Relaxed crystal structures

Ni2TiSiO6 (P6322), relaxed in r2SCAN+U:
{"group": "P6_322", "cell": {"a": 4.893, "c": 9.51}, "sites": [["Ni", "4f", "1/3", "2/3", 0.5467], ["Ti", "2b", 0, 0, 0.25], ["Si", "2c", "1/3", "2/3", 0.25], ["O", "12i", 0.0475, 0.3624, 0.1413]]}

Ni2TiSiO6 (R3), relaxed in r2SCAN+U:
{"group": "R3", "cell": {"a": 4.904, "c": 13.542}, "sites": [["Ni", "3a", 0, 0, 0.353], ["Ni", "3a", 0, 0, 0.6448], ["Ti", "3a", 0, 0, 0.149], ["Si", "3a", 0, 0, 0.8489], ["O", "9b", 0.3392, 0.0434, 0.2457], ["O", "9b", 0.708, 0.9966, 0.7605]]}

Ni2TiSiO6 (P-1), relaxed in r2SCAN+U:
{"group": "P-1", "cell": {"a": 5.783, "b": 5.752, "c": 6.31, "alpha": 79.06, "beta": 76.42, "gamma": 90.19}, "sites": [["Ni", "1d", 0.5, 0, 0], ["Ni", "1e", 0.5, 0.5, 0], ["Ni", "2i", 0.1559, 0.1864, 0.3302], ["Ti", "2i", 0.6573, 0.2089, 0.3608], ["Si", "2i", 0.9561, 0.7189, 0.1637], ["O", "2i", 0.2312, 0.7541, 0.0018], ["O", "2i", 0.7578, 0.7522, 0.0113], ["O", "2i", 0.9173, 0.9152, 0.3274], ["O", "2i", 0.9151, 0.4454, 0.3104], ["O", "2i", 0.4213, 0.9469, 0.3397], ["O", "2i", 0.4294, 0.4019, 0.3251]]}

Ni2TiSiO6 (C2/c), relaxed in r2SCAN+U:
{"group": "C2/c", "cell": {"a": 8.165, "b": 8.135, "c": 12.732, "beta": 108.84}, "sites": [["Ni", "4d", 0.25, 0.75, 0], ["Ni", "4b", 0, 0.5, 0], ["Ni", "8f", 0.3278, 0.004, 0.1646], ["Ti", "8f", 0.6078, 0.7454, 0.1767], ["Si", "8f", 0.417, 0.3794, 0.0826], ["O", "8f", 0.4949, 0.2587, 0.004], ["O", "8f", 0.2574, 0.4963, 0.0055], ["O", "8f", 0.3327, 0.2583, 0.1564], ["O", "8f", 0.572, 0.5017, 0.1549], ["O", "8f", 0.3505, 0.749, 0.1706], ["O", "8f", 0.5717, 0.9714, 0.165]]}

Ni2TiSiO6 (Pm), relaxed in r2SCAN+U:
{"group": "Pm", "cell": {"a": 4.703, "b": 5.907, "c": 29.753, "beta": 89.86}, "sites": [["Ni", "2c", 0, 0.2465, 0], ["Ni", "2c", 0.502, 0.25, 0.17], ["Ni", "2c", -0.0008, 0.25, 0.3411], ["Ni", "2c", 0.4964, 0.2506, 0.5122], ["Ni", "1a", 0.9973, 0, 0.0925], ["Ni", "1b", 0.4952, 0.5, 0.0765], ["Ni", "1a", 0.5073, 0, 0.2636], ["Ni", "1b", 0.0075, 0.5, 0.2476], ["Ni", "1a", 0.9908, 0, 0.4347], ["Ni", "1b", 0.4913, 0.5, 0.4187], ["Ni", "1b", -0.0224, 0.5, 0.5915], ["Ni", "1b", 0.0321, 0.5, 0.9137], ["Ti", "1a", 0.5185, 0, 0.6117], ["Ti", "2c", -0.0063, 0.2552, 0.6803], ["Ti", "1a", 0.4898, 0, 0.7559], ["Ti", "1b", 0.4885, 0.5, 0.7576], ["Ti", "2c", -0.0151, 0.2501, 0.833], ["Ti", "1a", 0.4721, 0, 0.9078], ["Si", "1a", 0.4298, 0, 0.0298], ["Si", "1b", 0.5778, 0.5, 0.9683], ["Si", "1a", 0.0747, 0, 0.2023], ["Si", "1b", 0.9288, 0.5, 0.1377], ["Si", "1a", 0.4254, 0, 0.3734], ["Si", "1b", 0.573, 0.5, 0.3089], ["Si", "1a", 0.0726, 0, 0.5449], ["Si", "1b", 0.9241, 0.5, 0.4801], ["O", "1a", 0.7724, 0, 0.0315], ["O", "1b", 0.2354, 0.5, 0.9718], ["O", "1b", 0.7251, 0.5, 0.0189], ["O", "1a", 0.2907, 0, 0.9783], ["O", "2c", 0.2779, 0.2187, 0.0541], ["O", "2c", 0.7187, 0.2745, 0.945], ["O", "1a", 0.7315, 0, 0.2022], ["O", "1b", 0.2721, 0.5, 0.1378], ["O", "1b", 0.7855, 0.5, 0.1887], ["O", "1a", 0.2186, 0, 0.1514], ["O", "2c", 0.2271, 0.2203, 0.2258], ["O", "2c", 0.7767, 0.2795, 0.1144], ["O", "1a", 0.7687, 0, 0.3733], ["O", "1b", 0.2298, 0.5, 0.309], ["O", "1b", 0.7151, 0.5, 0.3598], ["O", "1a", 0.2834, 0, 0.3225], ["O", "2c", 0.2723, 0.2203, 0.3969], ["O", "2c", 0.7261, 0.2796, 0.2854], ["O", "1a", 0.7275, 0, 0.5451], ["O", "1b", 0.2673, 0.5, 0.48], ["O", "1b", 0.7804, 0.5, 0.531], ["O", "1a", 0.2117, 0, 0.4936], ["O", "2c", 0.2307, 0.2181, 0.5682], ["O", "2c", 0.7714, 0.2797, 0.4566], ["O", "2c", 0.7443, 0.2381, 0.6263], ["O", "1a", 0.2208, 0, 0.6535], ["O", "1b", 0.1725, 0.5, 0.6507], ["O", "1a", 0.7823, 0, 0.7077], ["O", "1b", 0.7894, 0.5, 0.7096], ["O", "2c", 0.2918, 0.2528, 0.7277], ["O", "2c", 0.6889, 0.2472, 0.7859], ["O", "1a", 0.1877, 0, 0.8042], ["O", "1b", 0.1977, 0.5, 0.805], ["O", "1a", 0.7635, 0, 0.8635], ["O", "1b", 0.7997, 0.5, 0.8598], ["O", "2c", 0.2446, 0.2287, 0.8869]]}

Ni2TiSiO6 (P21/c), relaxed in r2SCAN+U:
{"group": "P2_1/c", "cell": {"a": 5.804, "b": 4.719, "c": 15.681, "beta": 102.83}, "sites": [["Ni", "2a", 0, 0, 0], ["Ni", "2b", 0.5, 0, 0], ["Ni", "4e", 0.8515, 0.5129, 0.1617], ["Ti", "4e", 0.3388, 0.9801, 0.1888], ["Si", "4e", 0.2907, 0.4264, 0.0614], ["O", "4e", 0.2845, 0.7696, 0.0622], ["O", "4e", 0.7737, 0.7117, 0.0378], ["O", "4e", 0.0984, 0.2722, 0.1095], ["O", "4e", 0.5372, 0.2668, 0.1079], ["O", "4e", 0.1101, 0.7924, 0.2189], ["O", "4e", 0.6003, 0.7311, 0.2183]]}

Ni2TiSiO6 (Pna21), relaxed in r2SCAN+U:
{"group": "Pna2_1", "cell": {"a": 10.241, "b": 4.691, "c": 8.702}, "sites": [["Ti", "4a", 0.6095, 0.0056, 0.438], ["Ni", "4a", 0.63, 0.9899, 0.0658], ["Ni", "4a", 0.9037, 0.9791, 0.2491], ["Si", "4a", 0.7184, 0.4266, 0.2467], ["O", "4a", 0.7182, 0.7699, 0.2508], ["O", "4a", 0.5732, 0.2749, 0.2499], ["O", "4a", 0.7883, 0.2835, 0.0946], ["O", "4a", 0.7865, 0.2631, 0.3931], ["O", "4a", 0.9616, 0.7359, 0.0759], ["O", "4a", 0.9729, 0.7189, 0.408]]}

Ni2TiSiO6 (P-1), relaxed in r2SCAN+U:
{"group": "P-1", "cell": {"a": 18.569, "b": 8.752, "c": 5.021, "alpha": 90, "beta": 91.34, "gamma": 94.65}, "sites": [["Ni", "2i", 0.0163, 0.672, 0.0032], ["Ni", "2i", 0.0127, 0.1646, 0.5001], ["Ni", "2i", 0.2649, 0.3683, 0.0202], ["Ni", "2i", 0.2592, 0.5498, 0.5188], ["Ni", "2i", 0.2427, 0.7182, 0.016], ["Ni", "2i", 0.2431, 0.1952, 0.5137], ["Ni", "2i", 0.4999, 0.0907, 0.7501], ["Ni", "2i", 0.5001, 0.738, 0.7499], ["Ti", "2i", 0.1107, 0.5238, 0.506], ["Ti", "2i", 0.1292, 0.3478, 0.0056], ["Ti", "2i", 0.1404, 0.86, 0.513], ["Ti", "2i", 0.1178, 0.0133, 0.0104], ["Si", "2i", 0.3495, 0.8854, 0.586], ["Si", "2i", 0.3495, 0.0618, 0.0855], ["Si", "2i", 0.4021, 0.5767, 0.1803], ["Si", "2i", 0.4023, 0.3913, 0.6796], ["O", "2i", 0.0655, 0.854, 0.1999], ["O", "2i", 0.0657, 0.9929, 0.6769], ["O", "2i", 0.0647, 0.6827, 0.6458], ["O", "2i", 0.0638, 0.3544, 0.6896], ["O", "2i", 0.0639, 0.4945, 0.1722], ["O", "2i", 0.0646, 0.1858, 0.1446], ["O", "2i", 0.1881, 0.5189, 0.8287], ["O", "2i", 0.1896, 0.3773, 0.3305], ["O", "2i", 0.1839, 0.6886, 0.3652], ["O", "2i", 0.1847, 0.2007, 0.8623], ["O", "2i", 0.1812, 0.8743, 0.8533], ["O", "2i", 0.1815, 0.0251, 0.3372], ["O", "2i", 0.3141, 0.5659, 0.1753], ["O", "2i", 0.3142, 0.3717, 0.6735], ["O", "2i", 0.3106, 0.7304, 0.7012], ["O", "2i", 0.3126, 0.2054, 0.2035], ["O", "2i", 0.3231, 0.9117, 0.272], ["O", "2i", 0.3235, 0.0273, 0.7715], ["O", "2i", 0.4272, 0.5432, 0.4937], ["O", "2i", 0.4269, 0.4333, 0.9937], ["O", "2i", 0.438, 0.8977, 0.5866], ["O", "2i", 0.4381, 0.08, 0.0872], ["O", "2i", 0.4414, 0.731, 0.0714], ["O", "2i", 0.4417, 0.2502, 0.5726]]}

Ni2TiSiO6 (P21/c), relaxed in r2SCAN+U:
{"group": "P2_1/c", "cell": {"a": 9.88, "b": 8.79, "c": 5.118, "beta": 111.19}, "sites": [["Ni", "4e", 0.2589, 0.6564, 0.9883], ["Ni", "4e", 0.2597, 0.0145, 0.9816], ["Ti", "4e", 0.9845, 0.8331, 0.9339], ["Si", "4e", 0.5563, 0.8368, 0.3465], ["O", "4e", 0.3793, 0.8397, 0.2252], ["O", "4e", 0.6312, 0.9843, 0.2778], ["O", "4e", 0.6064, 0.8091, 0.6917], ["O", "4e", 0.1251, 0.8216, 0.7362], ["O", "4e", 0.1246, 0.9888, 0.1984], ["O", "4e", 0.1191, 0.1872, 0.8143]]}

Ni2TiSiO6 (Pna21), relaxed in r2SCAN+U:
{"group": "Pna2_1", "cell": {"a": 5.012, "b": 8.737, "c": 9.306}, "sites": [["Ni", "4a", 0.1852, 0.0169, 0], ["Ni", "4a", 0.2021, 0.6599, 0.0073], ["Ti", "4a", 0.1978, 0.3483, 0.7866], ["Si", "4a", 0.1378, 0.3392, 0.2099], ["O", "4a", 0.0072, 0.4934, 0.1417], ["O", "4a", 0.0489, 0.8295, 0.1293], ["O", "4a", 0.0536, 0.8057, 0.6547], ["O", "4a", 0.1395, 0.3411, 0.3842], ["O", "4a", 0.1504, 0.992, 0.3917], ["O", "4a", 0.1483, 0.6757, 0.3725]]}
